Relaxed surfaces of Te5Zn4Ba2As2Mn2 (I-4m2)

Miller indices refer to the conventional cell with roughly a = 4.2 Å, c = 45.4 Å. A slab's termination, or an adsorbate's site, needn't be the most stable one. Unless it was free, the lattice is the bulk crystal's, which may come from another functional.

A (105) slab (6 As, 6 Ba, 6 Mn, 15 Te and 12 Zn atoms), relaxed in r2SCAN+rVV10 with the first 18 atoms held:
45
Lattice="4.2378 0 0 -2.1189 25.3335 0 0 0 27.6327" pbc="T T F"
Zn 0 13.296 11.749
Te 0 18.39 11.762
As 2.119 3.781 12.034
Zn 2.119 9.614 12.387
Te 2.119 14.7 12.396
As 0 0.286 12.757
Te 0 11.01 13.029
Mn 2.119 1.59 13.358
Te 2.119 7.269 13.64
Ba 0 23.038 13.902
Zn 0 18.901 14.33
Ba 0 4.59 14.739
Zn 2.119 15.218 14.967
Te 2.119 20.359 15.001
Mn 0 0.704 15.283
Zn 0 11.524 15.599
Te 0 16.618 15.611
As 2.119 2.009 15.883
Te 2.119 16.702 8.409
Zn 0 15.291 8.592
As 0 1.952 8.968
Te 0 12.75 9.075
Zn 2.119 11.279 9.29
Mn 2.119 3.064 9.623
Te 2.119 8.854 9.777
Ba 0 25.061 10.114
Te 2.119 22.136 10.541
Zn 0 20.695 10.721
Zn 2.119 16.96 11.044
Ba 0 6.478 11.141
Mn 0 2.5 11.434
Te 2.119 12.952 16.226
Zn 2.119 7.964 16.415
As 2.119 23.78 16.559
Te 0 9.338 17.02
Mn 0 25.124 17.126
Te 2.119 5.477 17.373
Ba 0 21.128 17.736
Zn 0 17.322 18.315
Ba 0 2.968 18.461
Zn 2.119 14.221 18.489
Mn 2.119 24.76 18.925
Te 2.119 18.778 18.986
As 2.119 0.516 19.529
Te 0 15.054 19.651

A (1 1 14) slab (10 As, 10 Ba, 10 Mn, 25 Te and 20 Zn atoms), relaxed in r2SCAN+rVV10 with the first 19 atoms held:
75
Lattice="5.9931 0 0 0 31.1373 0 0 0 26.8933" pbc="T T F"
As 0 22.43 11.372
Ba 0 19.032 12.329
Ba 2.997 27.951 12.35
Zn 1.498 13.359 13.24
Te 0 15.555 13.214
Te 0 11.214 13.312
As 2.997 24.553 13.307
Te 0 6.913 13.447
Zn 1.498 9.065 13.38
Mn 1.498 22.482 13.447
Mn 4.495 22.482 13.447
Zn 1.498 4.762 13.513
Te 0 2.613 13.582
As 2.997 20.411 13.587
Zn 1.498 0.468 13.653
Te 0 29.41 13.679
Ba 2.997 17.013 14.544
Ba 0 25.932 14.564
As 0 22.534 15.521
Ba 0.059 23.173 8.188
Te 5.853 15.309 8.596
Te 0.2 19.793 8.566
Te 5.858 11.028 8.772
Te 5.834 6.73 8.928
As 3.006 28.371 8.962
Te 5.732 2.413 9.069
Zn 1.155 17.416 9.143
As 3.027 24.226 9.104
Mn 1.638 26.424 9.177
Mn 4.391 26.431 9.178
Zn 1.103 13.17 9.414
Zn 1.07 8.88 9.582
Zn 0.985 4.54 9.708
Ba 5.966 30.303 9.948
Ba 3.08 20.928 10.211
Zn 4.615 15.361 10.93
Te 3.051 17.585 10.908
Zn 4.585 11.095 11.079
Te 3.039 13.272 11.087
As 0.019 26.448 11.074
Zn 4.534 6.775 11.208
Te 3.031 8.968 11.239
Mn 1.546 24.422 11.232
Mn 4.473 24.435 11.243
Zn 4.448 2.432 11.327
Te 2.976 4.637 11.367
Te 2.925 0.232 11.477
Te 2.925 13.595 15.416
Te 2.976 9.19 15.527
Zn 4.448 11.395 15.566
Te 3.031 4.859 15.654
Zn 4.534 7.052 15.685
Mn 1.546 20.543 15.661
Mn 4.473 20.529 15.65
Te 3.039 0.555 15.806
Zn 4.585 2.732 15.814
As 0.019 18.517 15.819
Te 3.051 27.379 15.986
Zn 4.615 29.604 15.963
Ba 3.08 24.036 16.682
Ba 5.966 14.661 16.945
Zn 0.985 9.287 17.185
Zn 1.07 4.947 17.311
Zn 1.103 0.657 17.479
Mn 1.638 18.54 17.717
Mn 4.391 18.533 17.715
Te 5.732 11.414 17.824
As 3.027 20.738 17.789
Zn 1.155 27.548 17.751
As 3.006 16.593 17.932
Te 5.834 7.097 17.965
Te 5.858 2.799 18.121
Te 0.2 25.172 18.328
Te 5.853 29.655 18.298
Ba 0.059 21.791 18.705

A (001) slab (4 As, 4 Ba, 4 Mn, 10 Te and 8 Zn atoms), relaxed in r2SCAN+rVV10 with the first 20 atoms held:
30
Lattice="5.9931 0 0 0 5.9931 0 0 0 38.8118" pbc="T T F"
Zn 1.498 1.498 12.584
Zn 4.495 4.495 12.584
Te 0 0 14.129
Te 2.997 2.997 14.129
Zn 4.495 1.498 15.675
Zn 1.498 4.495 15.675
Te 2.997 0 17.217
Te 0 2.997 17.217
Zn 1.498 1.498 18.754
Zn 4.495 4.495 18.754
Te 0 0 20.359
Te 2.997 2.997 20.359
Ba 2.997 0 22.333
Ba 0 2.997 22.333
As 0 0 24.199
As 2.997 2.997 24.199
Mn 1.498 1.498 25.635
Mn 4.495 1.498 25.635
Mn 1.498 4.495 25.635
Mn 4.495 4.495 25.635
Te 0 0 7.639
Zn 4.894 1.099 9.576
Zn 1.099 4.894 9.576
Te 2.997 0 11.022
Te 0 2.997 11.022
As 0 2.997 26.978
As 2.997 0 27.179
Ba 0 0 28.87
Ba 2.997 2.997 28.87
Te 0 2.997 30.62

A (103) slab (6 As, 6 Ba, 6 Mn, 15 Te and 12 Zn atoms), relaxed in r2SCAN+rVV10 with the first 15 atoms held:
45
Lattice="4.2378 0 0 -2.1189 23.8736 0 0 0 27.2869" pbc="T T F"
Te 2.119 13.356 11.985
Zn 2.119 21.414 12.013
As 0 6.321 12.24
Te 0 22.9 12.423
Mn 2.119 7.705 12.622
Zn 0 17.871 13.232
Ba 0 10.889 13.502
Te 2.119 19.36 13.643
Ba 2.119 3.958 13.785
Zn 2.119 14.339 14.455
Mn 0 7.141 14.665
Te 0 15.82 14.864
Zn 0 23.818 14.875
As 2.119 8.526 15.047
Te 0 1.491 15.302
Te 2.119 14.149 7.817
Te 2.119 0.41 8.112
As 0 7.283 8.298
Zn 2.119 22.932 8.483
Mn 2.119 8.479 8.751
Te 2.119 20.526 9.445
Ba 0 12.155 9.472
Ba 2.119 5.195 9.721
Zn 0 19.077 9.73
Zn 2.119 15.281 10.068
Mn 0 8.291 10.606
Zn 2.119 1.052 10.699
Te 0 16.805 10.77
As 2.119 9.663 10.984
Te 0 2.614 11.099
Te 2.119 12.186 16.089
Zn 2.119 20.136 16.23
As 0 5.155 16.353
Te 0 21.756 16.515
Mn 2.119 6.575 16.685
Zn 0 16.856 17.377
Ba 0 9.747 17.508
Ba 2.119 2.857 17.788
Zn 2.119 13.936 18.005
Te 2.119 18.272 17.962
Mn 0 6.428 18.549
Zn 0 23.28 18.584
As 2.119 7.612 18.978
Te 0 14.785 19.123
Te 0 0.563 19.55

A (101) slab (6 As, 6 Ba, 6 Mn, 15 Te and 12 Zn atoms, net moment 0.3 μB), relaxed in r2SCAN+rVV10 with the first 15 atoms held:
45
Lattice="4.2378 0 0 -2.1189 23.1091 0 0 0 28.1076" pbc="T T F"
Te 2.119 16.129 12.12
Zn 0 20.793 12.549
Te 2.119 22.332 12.691
Zn 2.119 3.828 13.115
Te 0 5.426 13.262
As 0 9.25 13.614
Mn 2.119 10.68 13.746
Ba 0 13.969 14.049
Zn 2.119 17.533 14.377
Te 0 19.064 14.518
Zn 0 0.567 14.943
Te 2.119 2.103 15.084
Ba 2.119 7.197 15.553
Mn 0 10.486 15.856
As 2.119 11.916 15.988
Te 2.119 16.252 7.926
Te 2.119 22.832 8.243
Te 0 5.711 8.704
Zn 0 21.522 8.877
Zn 2.119 4.406 9.291
As 0 9.801 9.513
Mn 2.119 10.947 9.854
Ba 0 14.465 9.892
Zn 2.119 17.808 9.95
Te 0 19.383 10.306
Zn 0 0.866 10.586
Te 2.119 2.396 10.897
Ba 2.119 7.599 10.98
Mn 0 10.974 11.725
As 2.119 12.402 11.892
Te 2.119 15.733 16.443
Zn 0 20.342 16.835
Te 2.119 21.92 16.911
Zn 2.119 3.283 17.456
Te 0 4.966 17.686
As 0 8.83 17.831
Mn 2.119 10.296 17.937
Zn 2.119 17.739 18.033
Ba 0 13.462 18.192
Zn 0 0.595 18.751
Te 0 18.83 18.997
Te 2.119 1.764 19.613
Ba 2.119 7.002 19.566
Mn 0 10.372 19.85
As 2.119 11.627 20.062

A (109) slab (8 As, 8 Ba, 8 Mn, 20 Te and 16 Zn atoms, net moment 0.1 μB), relaxed in r2SCAN+rVV10 with the first 21 atoms held:
60
Lattice="4.2378 0 0 -2.1189 29.8865 0 0 0 29.5979" pbc="T T F"
Te 2.119 1.025 12.147
Ba 2.119 7.668 12.148
Te 0 4.797 12.52
Mn 2.119 11.563 12.624
Zn 2.119 19.566 13.752
Zn 0 23.289 14.085
Mn 0 10.211 14.256
Te 2.119 16.978 14.359
Zn 2.119 27.02 14.426
Ba 0 14.106 14.731
Te 0 20.75 14.733
Zn 2.119 0.857 14.759
As 0 7.753 14.971
Te 2.119 24.479 15.071
As 2.119 11.317 15.172
Ba 2.119 4.964 15.411
Te 0 28.207 15.41
Te 0 2.092 15.783
Mn 2.119 8.859 15.887
Zn 2.119 16.862 17.015
Zn 0 20.585 17.348
Te 2.119 29.664 8.344
Zn 0 2.213 8.46
As 0 13.054 8.522
Zn 2.119 6.218 8.567
Te 0 7.657 8.731
Te 2.119 3.706 8.803
Ba 2.119 10.589 9.01
Mn 2.119 13.952 9.432
Zn 0 0.02 10.88
Mn 0 12.919 11.042
Te 2.119 19.421 11.012
Zn 2.119 21.909 11.128
Te 0 23.346 11.3
Zn 0 25.918 11.409
Zn 2.119 3.534 11.523
As 0 10.408 11.694
Ba 0 16.862 11.697
Te 2.119 27.272 11.734
As 2.119 14.045 11.948
Mn 0 7.411 17.506
Te 2.119 14.216 17.785
Zn 2.119 24.142 17.86
As 0 4.925 18.141
Te 0 17.863 18.132
Ba 0 11.281 18.187
Zn 0 27.817 18.197
As 2.119 8.526 18.374
Ba 2.119 1.762 18.543
Te 2.119 21.551 18.454
Te 0 25.313 18.818
Mn 2.119 6.025 19.057
Zn 0 15.402 19.167
Te 2.119 29.126 19.191
Mn 0 5.05 20.66
Te 2.119 11.19 20.972
Ba 0 8.454 21.195
Zn 2.119 13.661 21.515
As 2.119 5.924 21.571
Te 0 15.138 21.717

A (118) slab (8 As, 8 Ba, 8 Mn, 20 Te and 16 Zn atoms, net moment 1.8 μB), relaxed in r2SCAN+rVV10 with the first 24 atoms held:
60
Lattice="5.9931 0 0 2.9966 25.9463 0 0 0 28.648" pbc="T T F"
Zn 4.495 17 12.188
As 2.997 7.547 12.332
Zn 7.491 23.856 12.38
Te 2.997 14.884 12.775
Te 5.993 21.793 12.995
Te 5.993 2.756 13.215
Zn 7.491 19.731 13.61
As 5.993 10.094 13.659
Zn 1.498 0.641 13.803
Ba 2.997 4.507 14.127
Te 5.993 17.671 14.227
Mn 1.498 8.128 14.324
Mn 4.495 8.128 14.324
Te 2.997 24.531 14.421
Ba 2.997 11.749 14.521
Zn 7.491 15.616 14.845
As 5.993 6.162 14.989
Zn 4.495 22.472 15.038
Te 5.993 13.5 15.433
Te 2.997 20.409 15.653
Te 2.997 1.372 15.873
As 2.997 8.71 16.316
Zn 4.495 18.346 16.268
Zn 7.491 25.203 16.46
Te 6.223 5.839 8.025
Te 5.902 1.353 8.841
Zn 1.106 3.626 8.948
Ba 3.14 7.523 8.869
As 5.897 9.128 9.883
Te 2.823 23.205 10.194
Zn 4.073 25.464 10.198
Te 3.09 4.185 10.563
Zn 4.581 2.058 11
As 3.089 11.328 11.116
Te 2.92 18.961 11.372
Zn 4.02 21.274 11.39
Ba 6.022 6.027 11.504
Ba 6.009 12.793 11.632
Mn 1.528 9.494 11.745
Mn 4.483 9.514 11.725
Te 3.044 0.021 11.771
Ba 6.001 3.183 16.741
Mn 1.506 6.753 16.926
Te 3.037 16.263 16.878
Mn 4.498 6.796 16.951
Ba 6.074 10.336 17.177
Zn 7.022 20.965 17.242
Te 5.909 23.273 17.279
As 3.031 4.792 17.584
Zn 4.65 14.277 17.623
Te 3.108 12.178 18.105
Zn 7.087 16.84 18.445
Te 5.803 19.067 18.45
As 6.027 7.363 18.929
Mn 4.668 5.287 19.425
Mn 1.673 5.612 19.559
Zn 7.158 12.828 19.728
Te 5.891 15.04 19.812
Ba 3.212 9.189 19.953
Te 6.256 10.696 20.764

A (118) slab (8 As, 8 Ba, 8 Mn, 20 Te and 16 Zn atoms, net moment 1.1 μB), relaxed in r2SCAN+rVV10 with the first 24 atoms held:
60
Lattice="5.9931 0 0 2.9966 25.9463 0 0 0 28.648" pbc="T T F"
Zn 4.495 17 12.188
As 2.997 7.547 12.332
Zn 7.491 23.856 12.38
Te 2.997 14.884 12.775
Te 5.993 21.793 12.995
Te 5.993 2.756 13.215
Zn 7.491 19.731 13.61
As 5.993 10.094 13.659
Zn 1.498 0.641 13.803
Ba 2.997 4.507 14.127
Te 5.993 17.671 14.227
Mn 1.498 8.128 14.324
Mn 4.495 8.128 14.324
Te 2.997 24.531 14.421
Ba 2.997 11.749 14.521
Zn 7.491 15.616 14.845
As 5.993 6.162 14.989
Zn 4.495 22.472 15.038
Te 5.993 13.5 15.433
Te 2.997 20.409 15.653
Te 2.997 1.372 15.873
As 2.997 8.71 16.316
Zn 4.495 18.346 16.268
Zn 7.491 25.203 16.46
Te 6.228 5.858 8.024
Te 5.904 1.365 8.843
Zn 1.106 3.643 8.944
Ba 3.127 7.598 8.865
As 5.92 9.142 9.866
Te 2.825 23.211 10.194
Zn 4.072 25.473 10.198
Te 3.09 4.195 10.566
Zn 4.57 2.066 10.993
As 3.078 11.333 11.104
Te 2.92 18.963 11.373
Zn 4.019 21.277 11.389
Ba 6.019 6.044 11.487
Ba 6.016 12.767 11.582
Mn 1.529 9.497 11.745
Mn 4.487 9.51 11.721
Te 3.045 0.023 11.773
Ba 5.99 3.192 16.711
Mn 1.498 6.756 16.928
Mn 4.501 6.797 16.946
Te 3.037 16.266 16.88
Ba 6.082 10.351 17.163
Zn 7.023 20.966 17.242
Te 5.909 23.275 17.28
As 3.013 4.783 17.582
Zn 4.66 14.286 17.617
Te 3.114 12.188 18.106
Zn 7.09 16.847 18.447
Te 5.801 19.071 18.451
As 6.04 7.349 18.95
Mn 4.577 5.391 19.407
Mn 1.791 5.707 19.621
Zn 7.165 12.844 19.723
Te 5.891 15.048 19.815
Ba 3.235 9.233 19.97
Te 6.268 10.708 20.765
